Relaxed crystal structures

Li2Se2 (P63/mmc), relaxed in r2SCAN+rVV10:
{"group": "P6_3/mmc", "cell": {"a": 4.169, "c": 10.173}, "sites": [["Li", "2a", 0, 0, 0], ["Li", "2c", "1/3", "2/3", 0.25], ["Se", "4f", "1/3", "2/3", 0.6305]]}
